Relaxed structures: P21/c MoO2(010) on Fddd TiSi2(001)

3 cells of MoO2(010) on 4 of TiSi2(001), with [10-1] along [110]; the film is strained by −0.5% and −2.3% in the plane and +1.7% along its normal. The learned potential PET-MAD placed the film on the substrate, for up to three pairs of terminations. DFT then relaxed up to 6 Å on each side of the interface, with the rest of the substrate held and the rest of the film rigid, and the same atoms of each slab alone.

The interface (30 Mo, 60 O, 48 Si and 24 Ti atoms), relaxed in r2SCAN+rVV10:
162
Lattice="9.513 0 0 4.7149 8.2623 0 0 0 38.4" pbc="T T F"
Si 2.381 1.488 7.085
Si 7.138 1.488 7.085
Si 4.732 2.642 7.087
Si 9.489 2.642 7.087
Ti 7.11 4.13 7.063
Ti 11.866 4.13 7.063
Si 4.739 5.619 7.085
Si 9.495 5.619 7.085
Si 7.09 6.773 7.087
Si 11.846 6.773 7.087
Ti 9.467 8.261 7.063
Ti 14.224 8.261 7.063
Ti 2.377 -0.001 9.166
Ti 7.134 -0.001 9.166
Si 4.777 1.376 9.194
Si 9.534 1.376 9.194
Si 2.334 2.752 9.193
Si 7.091 2.752 9.193
Ti 4.735 4.131 9.166
Ti 9.491 4.131 9.166
Si 7.135 5.507 9.194
Si 11.891 5.507 9.194
Si 4.692 6.883 9.193
Si 9.448 6.883 9.193
Si 1.158 0.661 11.299
Si 5.915 0.661 11.299
Ti 3.556 2.065 11.301
Ti 8.313 2.065 11.301
Si 5.951 3.47 11.299
Si 10.708 3.47 11.299
Si 3.515 4.792 11.299
Si 8.272 4.792 11.299
Ti 5.913 6.197 11.301
Ti 10.67 6.197 11.301
Si 8.309 7.601 11.299
Si 13.065 7.601 11.299
Si 3.521 0.67 13.421
Si 8.272 0.668 13.409
Ti 5.924 2.07 13.43
Ti 10.681 2.059 13.408
Si 3.578 3.478 13.437
Si 8.338 3.479 13.434
Si 5.887 4.786 13.425
Si 10.637 4.785 13.421
Ti 3.548 6.197 13.43
Ti 8.311 6.196 13.426
Si 5.97 7.586 13.407
Si 10.713 7.594 13.414
Ti 0.012 0.012 15.486
Ti 4.768 0.016 15.526
Si 2.407 1.437 15.532
Si 7.151 1.399 15.55
Si 9.456 2.714 15.53
Si 4.717 2.733 15.588
Ti 7.126 4.142 15.585
Ti 11.866 4.145 15.6
Si 4.799 5.546 15.587
Si 9.541 5.566 15.595
Si 7.07 6.846 15.557
Si 11.832 6.858 15.572
Si 4.627 1.357 17.646
Ti 9.795 4.029 17.608
Ti 2.309 0.033 17.683
Si 9.406 1.285 17.669
Si 7.535 2.758 17.679
Si 4.61 7.048 17.651
Si 9.379 6.965 17.723
Ti 7.059 0.008 17.754
Si 2.699 2.836 17.753
Ti 5.147 4.078 17.754
Si 12.389 5.473 17.838
Si 7.575 5.466 17.851
O 6.657 3.024 19.097
O 11.167 3.079 19.088
O 6.451 5.55 19.117
O 11.609 5.67 19.308
O 2.215 0.189 19.528
O 6.729 0.269 19.558
Mo 5.355 1.735 20.094
Mo 5.386 7.28 20.1
Mo 10.261 1.416 20.171
Mo 10.088 4.588 20.168
Mo 10.259 6.992 20.193
Mo 5.411 4.163 20.322
O 4.405 0.17 21.049
O 9.111 2.905 20.991
O 4.333 5.653 21.03
O 8.994 0.236 21.094
O 4.151 2.935 21.134
O 8.939 5.826 21.105
O 6.587 1.64 21.641
O 11.37 4.315 21.61
O 6.553 7.067 21.642
O 1.99 1.553 21.72
O 6.856 4.316 21.653
O 11.512 7.04 21.745
Mo 3.116 0.046 22.567
Mo 7.746 0.352 22.63
Mo 7.879 2.793 22.568
Mo 12.595 5.547 22.596
Mo 2.939 3.088 22.683
Mo 7.712 5.865 22.667
O 8.82 4.375 23.544
O 4.051 1.608 23.562
O 13.543 7.118 23.555
O 8.972 1.541 23.652
O 4.189 4.283 23.667
O 8.938 7.055 23.661
O 6.594 2.922 24.046
O 1.843 0.163 24.05
O 6.445 0.239 24.148
O 11.333 5.665 24.061
O 11.182 2.989 24.172
O 6.415 5.742 24.155
Mo 5.356 1.723 25.048
Mo 10.099 4.477 25.048
Mo 5.328 7.231 25.048
Mo 10.263 1.426 25.118
Mo 5.492 4.18 25.118
Mo 10.235 6.934 25.118
O 4.472 0.162 26.083
O 9.214 2.916 26.083
O 4.444 5.67 26.083
O 9.084 0.23 26.171
O 4.313 2.984 26.171
O 9.056 5.738 26.171
O 6.682 1.615 26.497
O 11.425 4.37 26.497
O 6.654 7.124 26.497
O 2.075 1.535 26.612
O 6.817 4.29 26.612
O 11.56 7.044 26.612
Mo 3.131 0.051 27.505
Mo 7.874 2.805 27.505
Mo 12.616 5.559 27.505
Mo 7.772 0.349 27.566
Mo 3.002 3.103 27.566
Mo 7.744 5.857 27.566
O 4.038 1.625 28.592
O 8.78 4.379 28.592
O 13.523 7.133 28.592
O 8.945 1.537 28.659
O 4.175 4.292 28.659
O 8.917 7.046 28.659
O 1.865 0.151 29.067
O 6.513 0.229 29.148
O 6.607 2.905 29.067
O 1.743 2.983 29.148
O 6.485 5.737 29.148
O 11.35 5.659 29.067
Mo 5.341 1.639 29.938
Mo 10.084 4.394 29.938
Mo 5.313 7.148 29.938
Mo 10.207 1.446 30.022
Mo 5.437 4.2 30.022
Mo 10.179 6.954 30.022
O 4.868 0.182 31.087
O 9.611 2.936 31.087
O 4.84 5.69 31.087
O 0.579 0.13 31.384
O 5.322 2.884 31.384
O 10.065 5.638 31.384

The strained slab of P21/c MoO2(010) alone (30 Mo and 60 O atoms), relaxed in r2SCAN+rVV10:
90
Lattice="9.513 0 0 4.7149 8.2623 0 0 0 25.6" pbc="T T F"
O 1.06 0.243 6.65
O 5.841 0.195 6.669
O 10.584 2.949 6.669
O 5.803 2.998 6.65
O 5.816 5.703 6.67
O 10.546 5.752 6.65
Mo 5.391 1.602 7.917
Mo 10.134 4.356 7.917
Mo 5.364 7.11 7.917
Mo 10.257 1.582 7.988
Mo 5.487 4.336 7.988
Mo 10.229 7.09 7.988
O 4.187 0.16 8.589
O 8.93 2.914 8.589
O 4.16 5.669 8.588
O 8.946 0.261 8.652
O 4.176 3.014 8.652
O 8.919 5.769 8.652
O 6.606 1.595 9.293
O 11.348 4.349 9.293
O 6.578 7.103 9.293
O 2.028 1.585 9.352
O 6.771 4.339 9.353
O 11.514 7.094 9.352
Mo 3.123 0.044 10.318
Mo 7.865 2.798 10.318
Mo 12.608 5.552 10.318
Mo 7.792 0.367 10.368
Mo 3.021 3.121 10.368
Mo 7.764 5.875 10.368
O 4.104 1.626 11.225
O 8.847 4.38 11.225
O 4.076 7.134 11.225
O 9.022 1.556 11.336
O 4.252 4.31 11.336
O 8.994 7.064 11.336
O 6.62 2.936 11.75
O 11.363 5.691 11.75
O 1.878 0.182 11.75
O 6.493 0.263 11.836
O 1.722 3.017 11.836
O 6.464 5.771 11.836
Mo 10.304 1.449 12.829
Mo 5.398 1.746 12.759
Mo 5.534 4.203 12.829
Mo 10.14 4.5 12.759
Mo 10.277 6.957 12.829
Mo 5.37 7.255 12.759
O 4.513 0.185 13.794
O 9.256 2.939 13.794
O 4.486 5.693 13.794
O 9.125 0.253 13.882
O 4.355 3.007 13.882
O 9.097 5.761 13.882
O 6.724 1.639 14.208
O 11.466 4.393 14.208
O 6.696 7.147 14.208
O 2.116 1.559 14.323
O 6.859 4.313 14.323
O 11.601 7.067 14.323
Mo 3.173 0.074 15.216
Mo 7.915 2.828 15.216
Mo 12.658 5.582 15.216
Mo 7.813 0.373 15.277
Mo 3.043 3.127 15.277
Mo 7.786 5.881 15.277
O 4.08 1.649 16.303
O 8.822 4.403 16.303
O 13.565 7.157 16.303
O 8.986 1.561 16.37
O 4.216 4.315 16.37
O 8.959 7.069 16.37
O 1.906 0.174 16.778
O 6.649 2.928 16.778
O 11.392 5.682 16.778
O 6.555 0.252 16.859
O 1.784 3.006 16.859
O 6.527 5.761 16.859
Mo 5.383 1.663 17.649
Mo 10.125 4.417 17.649
Mo 5.355 7.171 17.649
Mo 10.249 1.47 17.733
Mo 5.478 4.224 17.733
Mo 10.221 6.978 17.733
O 4.91 0.205 18.798
O 9.652 2.959 18.798
O 4.882 5.713 18.798
O 0.621 0.153 19.095
O 5.364 2.908 19.095
O 10.106 5.662 19.095
